Relaxed structures: P2/c InTaO4(010) on I-42d CuInSe2(101)

3 cells of InTaO4(010) on 2 of CuInSe2(101), with [10-1] along [11-1]; the film is strained by +2.6% and −2.3% in the plane and +0.3% along its normal. The learned potential PET-MAD placed the film on the substrate, for up to three pairs of terminations. DFT then relaxed up to 6 Å on each side of the interface, with the rest of the substrate held and the rest of the film rigid, and the same atoms of each slab alone.

The interface (20 Cu, 44 In, 96 O, 40 Se and 24 Ta atoms), relaxed in r2SCAN+rVV10:
224
Lattice="-2.893 6.4874 0 -8.6791 -6.4874 0 0 0 64" pbc="T T F"
Se -7.294 -0.687 7.741
Se -1.508 -0.687 7.741
Se -9.864 -3.128 8.91
Se -6.971 3.359 8.91
In -8.242 1.174 9.117
In -2.456 1.174 9.117
In -5.763 -1.331 9.684
In -2.87 5.156 9.684
Se -10.252 0.78 10.645
Se -4.465 0.78 10.645
Cu -8.823 -3.772 10.966
Cu -5.93 2.715 10.966
Se -7.387 -1.92 11.679
Se -4.494 4.567 11.679
Cu -8.661 0.029 12.308
Cu -2.875 0.029 12.308
Se -7.245 1.921 12.836
Se -1.458 1.921 12.836
In -5.786 -2.544 13.63
In -2.893 3.944 13.63
Se -9.951 -0.599 14.278
Se -4.165 -0.599 14.278
In -8.679 -5.142 14.925
In -5.786 1.345 14.925
Se -7.233 -3.12 15.729
Se -4.34 3.367 15.729
Cu -8.679 -1.253 16.22
Cu -2.893 -1.253 16.22
Se -7.407 0.691 16.867
Se -1.621 0.691 16.867
Cu -5.786 -3.852 17.515
Cu -2.893 2.635 17.515
Se -10.126 -1.986 18.006
Se -4.34 -1.986 18.006
In -8.679 -6.451 18.809
In -5.786 0.037 18.809
Se -7.058 -4.506 19.457
Se -4.165 1.981 19.457
In -8.679 -2.562 20.104
In -5.786 3.925 20.104
Se -7.233 -0.54 20.908
Se -1.446 -0.54 20.908
Cu -8.679 1.327 21.399
Cu -2.893 1.327 21.399
Se -4.514 -3.216 22.046
Se -1.621 3.271 22.046
Cu -5.786 -1.272 22.693
Cu -2.893 5.216 22.693
Se -10.126 0.595 23.184
Se -4.34 0.595 23.184
In -8.679 -3.87 23.988
In -5.786 2.617 23.988
Se -7.058 -1.926 24.636
Se -4.165 4.561 24.636
In -8.679 0.018 25.283
In -2.893 0.018 25.283
Se -7.233 2.041 26.087
Se -1.446 2.041 26.087
Cu -5.786 -2.58 26.578
Cu -2.893 3.907 26.578
Se -10.3 -0.636 27.225
Se -4.514 -0.636 27.225
Cu -5.732 1.34 27.816
Cu -8.662 -5.168 27.863
Se -7.235 -3.293 28.354
Se -4.299 3.161 28.401
In -2.8 -1.247 29.112
In -8.777 -1.384 29.215
Se -7.186 0.63 29.609
Se -1.267 0.743 29.839
In -5.653 -3.793 30.39
In -3.023 2.522 30.633
Se -4.273 -1.745 31.205
Cu -5.604 0.144 31.183
Se -10.309 -1.85 31.351
Cu -8.29 -6.165 31.465
Se -7.236 -4.262 32.315
Se -4.771 1.916 32.405
Cu -5.984 3.864 32.986
Cu -9.154 -2.796 33.09
O -4.402 -3.221 34.492
O -9.294 -1.079 34.467
O -6.642 0.209 34.495
O -4.683 4.577 34.48
O -2.472 0.953 34.574
O -8.736 -3.864 34.658
In -6.486 -3.712 34.813
In -4.572 0.7 34.802
In -2.635 4.959 34.906
Ta -7.937 -0.431 35.641
Ta -1.274 1.697 35.749
Ta -6.016 3.932 35.722
O -6.869 -2.077 36.064
O -4.212 -0.93 36.087
O -0.099 0.123 36.082
O -9.017 1.197 36.098
O -4.984 2.278 36.128
O -2.357 3.347 36.148
O -4.443 -3.11 37.289
O -9.29 -0.978 37.285
O -6.674 0.09 37.294
O -4.716 4.458 37.312
O -8.58 -4.252 37.362
O -2.55 1.208 37.359
Ta -5.565 -1.504 37.671
Ta -10.363 0.644 37.699
Ta -3.646 2.821 37.72
In -8.932 -2.588 38.598
In -2.187 -0.428 38.631
In -7.012 1.731 38.592
O -6.773 -2.307 38.879
O -4.345 -0.714 38.882
O -9.139 1.437 38.901
O -4.882 2.028 38.911
O -2.414 3.603 38.915
O -2.918 6.334 38.89
O -8.677 -3.957 40.311
O -9.196 -1.223 40.308
O -6.749 0.368 40.311
O -2.446 0.939 40.308
O -7.268 3.102 40.308
O -4.82 4.693 40.311
In -6.525 -3.674 40.596
In -4.596 0.651 40.596
In -2.667 4.976 40.596
Ta -7.972 -0.43 41.515
Ta -1.222 1.733 41.515
Ta -6.044 3.895 41.515
O -6.872 -2.046 41.9
O -4.254 -0.975 41.902
O -0.121 0.116 41.9
O -9.076 1.187 41.902
O -4.943 2.279 41.9
O -2.325 3.35 41.902
O -8.593 -4.219 43.102
O -4.462 -3.128 43.1
O -9.284 -0.965 43.1
O -6.664 0.106 43.102
O -2.533 1.197 43.1
O -4.736 4.431 43.102
Ta -5.562 -1.51 43.486
Ta -10.383 0.653 43.486
Ta -3.633 2.815 43.486
In -8.937 -2.591 44.406
In -2.186 -0.429 44.406
In -7.008 1.734 44.406
O -6.786 -2.306 44.692
O -4.336 -0.717 44.693
O -9.158 1.445 44.693
O -4.857 2.019 44.692
O -2.407 3.608 44.693
O -2.929 6.344 44.692
O -8.677 -3.957 46.111
O -9.196 -1.223 46.108
O -6.749 0.368 46.111
O -2.446 0.939 46.108
O -7.268 3.102 46.108
O -4.82 4.693 46.111
In -6.525 -3.674 46.397
In -4.596 0.651 46.397
In -2.667 4.976 46.397
Ta -7.972 -0.43 47.316
Ta -1.222 1.733 47.316
Ta -6.044 3.895 47.316
O -6.872 -2.046 47.7
O -4.254 -0.975 47.702
O -0.121 0.116 47.7
O -9.076 1.187 47.702
O -4.943 2.279 47.7
O -2.325 3.35 47.702
O -8.593 -4.219 48.903
O -4.462 -3.128 48.9
O -9.284 -0.965 48.9
O -6.664 0.106 48.903
O -2.533 1.197 48.9
O -4.736 4.431 48.903
Ta -5.562 -1.51 49.287
Ta -10.383 0.653 49.287
Ta -3.633 2.815 49.287
In -8.937 -2.591 50.206
In -2.186 -0.429 50.206
In -7.008 1.734 50.206
O -6.786 -2.306 50.492
O -4.336 -0.717 50.493
O -9.158 1.445 50.493
O -4.857 2.019 50.492
O -2.407 3.608 50.493
O -2.929 6.344 50.492
O -8.672 -3.961 51.889
O -9.201 -1.221 51.886
O -6.744 0.364 51.889
O -2.45 0.941 51.886
O -7.272 3.103 51.886
O -4.815 4.689 51.889
In -6.525 -3.672 52.208
In -4.596 0.653 52.208
In -2.667 4.978 52.208
Ta -7.974 -0.427 53.07
Ta -1.223 1.735 53.07
Ta -6.045 3.898 53.07
O -6.89 -2.038 53.495
O -4.236 -0.982 53.491
O -0.14 0.125 53.495
O -9.058 1.18 53.491
O -4.961 2.287 53.495
O -2.308 3.342 53.491
O -8.536 -4.224 54.656
O -4.521 -3.119 54.658
O -9.342 -0.957 54.658
O -6.607 0.101 54.656
O -2.592 1.205 54.658
O -4.679 4.426 54.656
Ta -5.566 -1.511 55.156
Ta -10.388 0.651 55.156
Ta -3.637 2.814 55.156
In -8.941 -2.591 55.799
In -2.191 -0.429 55.799
In -7.012 1.734 55.799
O -6.945 -2.142 56.274
O -4.186 -0.874 56.271
O -0.195 0.021 56.274
O -9.008 1.288 56.271
O -5.017 2.183 56.274
O -2.257 3.45 56.271

The strained slab of P2/c InTaO4(010) alone (24 In, 96 O and 24 Ta atoms), relaxed in r2SCAN+rVV10:
144
Lattice="-2.893 6.4874 0 -8.6791 -6.4874 0 0 0 35.84" pbc="T T F"
O -8.536 -4.126 7.039
O -4.534 -3.226 7.038
O -9.355 -1.064 7.038
O -6.608 0.199 7.039
O -2.605 1.099 7.038
O -4.679 4.524 7.039
In -6.535 -3.676 7.5
In -4.606 0.648 7.5
In -2.677 4.973 7.5
Ta -7.981 -0.433 8.159
Ta -1.231 1.729 8.159
Ta -6.053 3.892 8.159
O -6.942 -2.049 8.663
O -4.198 -0.978 8.663
O -0.192 0.113 8.663
O -9.02 1.184 8.663
O -5.013 2.276 8.663
O -2.27 3.346 8.663
O -8.582 -4.228 9.821
O -4.487 -3.125 9.82
O -9.309 -0.962 9.82
O -6.653 0.097 9.821
O -2.558 1.2 9.82
O -4.724 4.422 9.821
Ta -5.57 -1.514 10.24
Ta -10.392 0.649 10.24
Ta -3.641 2.811 10.24
In -8.944 -2.595 11.114
In -2.194 -0.433 11.114
In -7.016 1.73 11.114
O -6.797 -2.305 11.429
O -4.342 -0.724 11.429
O -9.164 1.439 11.429
O -4.868 2.02 11.429
O -2.414 3.601 11.429
O -2.939 6.345 11.429
O -8.685 -3.961 12.83
O -9.204 -1.227 12.827
O -6.757 0.364 12.83
O -2.454 0.935 12.827
O -7.276 3.098 12.827
O -4.828 4.689 12.83
In -6.533 -3.678 13.116
In -4.604 0.647 13.116
In -2.676 4.972 13.116
Ta -7.98 -0.434 14.034
Ta -1.23 1.729 14.034
Ta -6.052 3.891 14.034
O -6.88 -2.05 14.419
O -4.262 -0.979 14.421
O -0.13 0.112 14.419
O -9.084 1.183 14.421
O -4.951 2.275 14.419
O -2.333 3.345 14.421
O -8.601 -4.223 15.621
O -4.47 -3.132 15.619
O -9.292 -0.97 15.619
O -6.672 0.102 15.621
O -2.541 1.193 15.619
O -4.744 4.427 15.621
Ta -5.57 -1.514 16.006
Ta -10.391 0.648 16.006
Ta -3.641 2.811 16.006
In -8.945 -2.595 16.925
In -2.194 -0.433 16.925
In -7.016 1.73 16.925
O -6.794 -2.31 17.211
O -4.344 -0.721 17.212
O -9.166 1.441 17.212
O -4.865 2.015 17.211
O -2.416 3.604 17.212
O -2.937 6.34 17.211
O -8.685 -3.961 18.63
O -9.204 -1.227 18.627
O -6.757 0.364 18.63
O -2.454 0.935 18.627
O -7.276 3.098 18.627
O -4.828 4.689 18.63
In -6.533 -3.678 18.916
In -4.604 0.647 18.916
In -2.676 4.972 18.916
Ta -7.98 -0.434 19.835
Ta -1.23 1.729 19.835
Ta -6.052 3.891 19.835
O -6.88 -2.05 20.22
O -4.262 -0.979 20.221
O -0.13 0.112 20.22
O -9.084 1.183 20.221
O -4.951 2.275 20.22
O -2.333 3.345 20.221
O -8.601 -4.223 21.422
O -4.47 -3.132 21.419
O -9.292 -0.97 21.419
O -6.672 0.102 21.422
O -2.541 1.193 21.419
O -4.744 4.427 21.422
Ta -5.57 -1.514 21.806
Ta -10.391 0.648 21.806
Ta -3.641 2.811 21.806
In -8.945 -2.595 22.725
In -2.194 -0.433 22.725
In -7.016 1.73 22.725
O -6.794 -2.31 23.011
O -4.344 -0.721 23.013
O -9.166 1.441 23.013
O -4.865 2.015 23.011
O -2.416 3.604 23.013
O -2.937 6.34 23.011
O -8.68 -3.965 24.408
O -9.209 -1.226 24.406
O -6.752 0.36 24.408
O -2.459 0.937 24.406
O -7.28 3.099 24.406
O -4.823 4.685 24.408
In -6.533 -3.676 24.727
In -4.604 0.649 24.727
In -2.675 4.974 24.727
Ta -7.982 -0.431 25.589
Ta -1.231 1.731 25.589
Ta -6.053 3.894 25.589
O -6.898 -2.042 26.014
O -4.244 -0.986 26.01
O -0.148 0.121 26.014
O -9.066 1.176 26.01
O -4.969 2.283 26.014
O -2.316 3.338 26.01
O -8.544 -4.228 27.176
O -4.529 -3.124 27.177
O -9.35 -0.961 27.177
O -6.615 0.097 27.176
O -2.6 1.201 27.177
O -4.687 4.422 27.176
Ta -5.574 -1.515 27.675
Ta -10.396 0.647 27.675
Ta -3.646 2.81 27.675
In -8.949 -2.595 28.318
In -2.199 -0.433 28.318
In -7.02 1.73 28.318
O -6.954 -2.146 28.793
O -4.194 -0.879 28.79
O -0.203 0.017 28.793
O -9.016 1.284 28.79
O -5.025 2.179 28.793
O -2.265 3.446 28.79

The interface (20 Cu, 44 In, 96 O, 40 Se and 24 Ta atoms), relaxed in r2SCAN+rVV10:
224
Lattice="-2.893 6.4874 0 -8.6791 -6.4874 0 0 0 61.44" pbc="T T F"
Se -7.071 -4.429 6.632
Se -4.178 2.059 6.632
Cu -8.678 -5.808 7.406
Cu -5.785 0.68 7.406
Cu -8.384 -3.112 8.001
Cu -5.491 3.376 8.001
Se -7.375 -0.758 8.18
Se -1.589 -0.758 8.18
In -8.797 1.386 8.824
In -3.01 1.387 8.824
Se -10.034 -3.203 9.639
Se -7.141 3.284 9.639
In -5.808 -1.179 10.228
In -2.915 5.309 10.228
Se -10.117 0.802 11.03
Se -4.331 0.802 11.03
Cu -8.679 -3.834 11.522
Cu -5.786 2.654 11.522
Se -7.407 -1.889 12.17
Se -4.514 4.598 12.17
Cu -8.679 0.055 12.817
Cu -2.893 0.055 12.817
Se -7.233 1.921 13.308
Se -1.446 1.921 13.308
In -5.786 -2.544 14.112
In -2.893 3.944 14.112
Se -9.951 -0.599 14.759
Se -4.165 -0.599 14.759
In -8.679 -5.142 15.407
In -5.786 1.345 15.407
Se -7.233 -3.12 16.21
Se -4.34 3.367 16.21
Cu -8.679 -1.253 16.701
Cu -2.893 -1.253 16.701
Se -7.407 0.691 17.349
Se -1.621 0.691 17.349
Cu -5.786 -3.852 17.996
Cu -2.893 2.635 17.996
Se -10.126 -1.986 18.487
Se -4.34 -1.986 18.487
In -8.679 -6.451 19.291
In -5.786 0.037 19.291
Se -7.058 -4.506 19.938
Se -4.165 1.981 19.938
In -8.679 -2.562 20.585
In -5.786 3.925 20.585
Se -7.233 -0.54 21.389
Se -1.446 -0.54 21.389
Cu -8.679 1.327 21.88
Cu -2.893 1.327 21.88
Se -4.514 -3.216 22.527
Se -1.621 3.271 22.527
Cu -5.786 -1.272 23.175
Cu -2.893 5.216 23.175
Se -10.126 0.595 23.666
Se -4.34 0.595 23.666
In -8.679 -3.87 24.47
In -5.786 2.617 24.47
Se -7.058 -1.926 25.117
Se -4.165 4.561 25.117
In -8.679 0.018 25.764
In -2.893 0.018 25.764
Se -1.486 2.026 26.567
Se -7.219 2.077 26.562
Cu -2.908 3.917 27.049
Cu -5.81 -2.571 27.097
Se -4.59 -0.533 27.642
Se -10.108 -0.802 27.697
Cu -8.424 -5.311 27.846
Cu -5.697 1.579 28.354
Se -7.207 -3.59 28.837
Se -4.327 3.486 28.942
In -8.148 -1.3 29.524
In -3.166 -1.173 29.717
Se -6.582 0.584 30.317
Se -1.906 0.88 30.817
In -8.835 1.782 30.871
Se -10.008 -0.702 31.185
In -3.471 2.923 31.336
Se -4.698 -2.372 31.36
O -6.169 -4.452 33.019
O -4.776 2.887 33.032
O -2.389 3.857 32.995
O -6.899 -1.394 33.194
O -4.26 0.073 33.223
O -8.744 -5.816 33.318
In -8.977 -1.699 33.404
In -6.895 2.641 33.438
In -2.18 0.384 33.454
Ta -7.462 -4.997 34.325
Ta -5.581 -0.684 34.273
Ta -3.601 3.584 34.463
O -8.586 -3.369 34.663
O -1.794 -1.268 34.69
O -6.646 0.98 34.68
O -4.464 -2.306 34.769
O -9.305 -0.155 34.782
O -2.55 1.925 34.856
O -6.138 -4.435 35.908
O -4.962 3.057 35.889
O -2.272 4.21 35.865
O -8.735 -5.503 35.998
O -6.83 -1.169 35.961
O -4.227 -0.153 35.973
Ta -3.161 -1.726 36.31
Ta -7.935 0.421 36.301
Ta -1.158 2.539 36.319
In -6.475 -2.823 37.223
In -4.561 1.479 37.242
In -2.601 5.811 37.241
O -8.633 -3.095 37.504
O -4.327 -2.537 37.545
O -1.866 -0.966 37.48
O -9.15 -0.365 37.529
O -6.712 1.219 37.513
O -2.399 1.814 37.549
O -8.664 -5.791 38.929
O -6.216 -4.2 38.932
O -6.735 -1.466 38.929
O -4.287 0.125 38.932
O -4.806 2.859 38.929
O -2.359 4.45 38.932
In -8.885 -1.754 39.218
In -2.135 0.408 39.218
In -6.957 2.571 39.218
Ta -7.44 -4.997 40.136
Ta -5.511 -0.672 40.136
Ta -3.582 3.652 40.136
O -8.543 -3.381 40.523
O -4.41 -2.289 40.521
O -1.792 -1.218 40.523
O -9.232 -0.127 40.521
O -6.614 0.944 40.523
O -2.482 2.036 40.521
O -8.751 -5.533 41.721
O -6.132 -4.462 41.723
O -6.822 -1.208 41.721
O -4.203 -0.137 41.723
O -4.894 3.116 41.721
O -2.274 4.188 41.723
Ta -3.1 -1.753 42.108
Ta -7.922 0.409 42.108
Ta -1.172 2.572 42.108
In -6.475 -2.834 43.027
In -4.547 1.491 43.027
In -2.618 5.816 43.027
O -8.625 -3.122 43.314
O -4.325 -2.549 43.313
O -1.875 -0.96 43.314
O -9.146 -0.386 43.313
O -6.696 1.202 43.314
O -2.396 1.776 43.313
O -8.664 -5.791 44.729
O -6.216 -4.2 44.732
O -6.735 -1.466 44.729
O -4.287 0.125 44.732
O -4.806 2.859 44.729
O -2.359 4.45 44.732
In -8.885 -1.754 45.018
In -2.135 0.408 45.018
In -6.957 2.571 45.018
Ta -7.44 -4.997 45.937
Ta -5.511 -0.672 45.937
Ta -3.582 3.652 45.937
O -8.543 -3.381 46.323
O -4.41 -2.289 46.322
O -1.792 -1.218 46.323
O -9.232 -0.127 46.322
O -6.614 0.944 46.323
O -2.482 2.036 46.322
O -8.751 -5.533 47.521
O -6.132 -4.462 47.524
O -6.822 -1.208 47.521
O -4.203 -0.137 47.524
O -4.894 3.116 47.521
O -2.274 4.188 47.524
Ta -3.1 -1.753 47.908
Ta -7.922 0.409 47.908
Ta -1.172 2.572 47.908
In -6.475 -2.834 48.827
In -4.547 1.491 48.827
In -2.618 5.816 48.827
O -8.625 -3.122 49.115
O -4.325 -2.549 49.113
O -1.875 -0.96 49.115
O -9.146 -0.386 49.113
O -6.696 1.202 49.115
O -2.396 1.776 49.113
O -8.668 -5.789 50.508
O -6.211 -4.204 50.51
O -6.739 -1.464 50.508
O -4.282 0.121 50.51
O -4.811 2.861 50.508
O -2.353 4.446 50.51
In -8.885 -1.752 50.83
In -2.135 0.41 50.83
In -6.957 2.573 50.83
Ta -7.441 -4.995 51.691
Ta -5.512 -0.67 51.691
Ta -3.584 3.655 51.691
O -8.525 -3.388 52.112
O -4.429 -2.281 52.116
O -1.775 -1.225 52.112
O -9.25 -0.118 52.116
O -6.597 0.937 52.112
O -2.5 2.044 52.116
O -8.81 -5.525 53.279
O -6.075 -4.467 53.278
O -6.881 -1.2 53.279
O -4.146 -0.142 53.278
O -4.952 3.125 53.279
O -2.217 4.183 53.278
Ta -3.105 -1.754 53.777
Ta -7.926 0.408 53.777
Ta -1.176 2.571 53.777
In -6.48 -2.834 54.42
In -4.551 1.491 54.42
In -2.622 5.816 54.42
O -8.475 -3.28 54.892
O -4.484 -2.385 54.895
O -1.725 -1.117 54.892
O -9.306 -0.222 54.895
O -6.546 1.045 54.892
O -2.555 1.94 54.895
